Relaxed crystal structures

Ca7BeMn8Te8O48 (P1), relaxed in r2SCAN+U:
{"group": "P1", "cell": {"a": 11.093, "b": 10.072, "c": 9.962, "alpha": 60.41, "beta": 64.52, "gamma": 78}, "sites": [["Be", "1a", 0.9744, 0.3327, 0.1467], ["Ca", "1a", -0.0039, -0.0029, 0.5032], ["Ca", "1a", 0.4879, 0.0067, 0.2513], ["Ca", "1a", 0.512, 0.0009, 0.7422], ["Ca", "1a", 0.7443, 0.491, 0.3842], ["Ca", "1a", 0.7624, 0.4978, 0.8787], ["Ca", "1a", 0.2448, 0.4781, 0.1296], ["Ca", "1a", 0.2566, 0.508, 0.6118], ["Mn", "1a", 0.0121, -0.0109, -0.0017], ["Mn", "1a", 0.0004, 0.3329, 0.5878], ["Mn", "1a", 0.5053, 0.3279, 0.3302], ["Mn", "1a", 0.4916, 0.3328, 0.8365], ["Mn", "1a", 0.7519, 0.8348, 0.45], ["Mn", "1a", 0.7469, 0.8398, 0.97], ["Mn", "1a", 0.2521, 0.8333, 0.1974], ["Mn", "1a", 0.2503, 0.8323, 0.7143], ["Te", "1a", 0.2352, 0.1629, 0.0292], ["Te", "1a", 0.249, 0.1661, 0.5462], ["Te", "1a", 0.7631, 0.169, 0.2806], ["Te", "1a", 0.7471, 0.169, 0.8022], ["Te", "1a", -0.0012, 0.6657, 0.4101], ["Te", "1a", -0.002, 0.669, 0.9348], ["Te", "1a", 0.5004, 0.6621, 0.1681], ["Te", "1a", 0.5011, 0.6677, 0.666], ["O", "1a", 0.8279, 0.9986, 0.2257], ["O", "1a", 0.81, 1.0004, 0.749], ["O", "1a", 0.3072, 0.9963, 0.4964], ["O", "1a", 0.3229, 0.9936, 0.9815], ["O", "1a", 0.558, 0.4989, 0.6143], ["O", "1a", 0.5687, 0.4968, 0.1113], ["O", "1a", 0.0625, 0.4942, 0.3637], ["O", "1a", 0.0652, 0.5438, 0.8212], ["O", "1a", 0.0886, 0.143, -0.0156], ["O", "1a", 0.0885, 0.186, 0.5088], ["O", "1a", 0.5994, 0.1874, 0.2457], ["O", "1a", 0.5886, 0.1874, 0.7606], ["O", "1a", 0.8375, 0.6828, 0.3784], ["O", "1a", 0.8379, 0.6926, 0.8987], ["O", "1a", 0.3418, 0.6807, 0.1274], ["O", "1a", 0.3383, 0.6916, 0.6309], ["O", "1a", 0.0893, 0.8172, 0.1763], ["O", "1a", 0.089, 0.815, 0.7013], ["O", "1a", 0.5908, 0.8166, 0.4375], ["O", "1a", 0.5961, 0.815, 0.9441], ["O", "1a", 0.8403, 0.3151, 0.5758], ["O", "1a", 0.8612, 0.325, 0.0692], ["O", "1a", 0.3441, 0.3063, 0.3158], ["O", "1a", 0.338, 0.3116, 0.8063], ["O", "1a", 0.9056, 0.1889, 0.3268], ["O", "1a", 0.9121, 0.1826, 0.8189], ["O", "1a", 0.413, 0.1814, 0.5574], ["O", "1a", 0.3907, 0.1931, 0.0578], ["O", "1a", 0.6629, 0.6877, 0.6794], ["O", "1a", 0.6572, 0.6881, 0.191], ["O", "1a", 0.1599, 0.6888, 0.4214], ["O", "1a", 0.1642, 0.6857, 0.939], ["O", "1a", 0.9093, 0.8126, 0.4902], ["O", "1a", 0.916, 0.8319, 1.0006], ["O", "1a", 0.4102, 0.817, 0.744], ["O", "1a", 0.4042, 0.81, 0.2467], ["O", "1a", 0.651, 0.3177, 0.8772], ["O", "1a", 0.6582, 0.3085, 0.3715], ["O", "1a", 0.1615, 0.3191, 0.6159], ["O", "1a", 0.136, 0.3157, 0.0892], ["O", "1a", 0.1798, 0.9972, 0.2538], ["O", "1a", 0.1791, 0.9976, 0.7733], ["O", "1a", 0.6917, 0.9975, 0.5021], ["O", "1a", 0.6792, 1.0022, 0.0239], ["O", "1a", 0.9388, 0.5002, 0.6352], ["O", "1a", 0.9426, 0.5011, 0.1468], ["O", "1a", 0.4392, 0.4928, 0.3875], ["O", "1a", 0.4309, 0.4999, 0.8875]]}
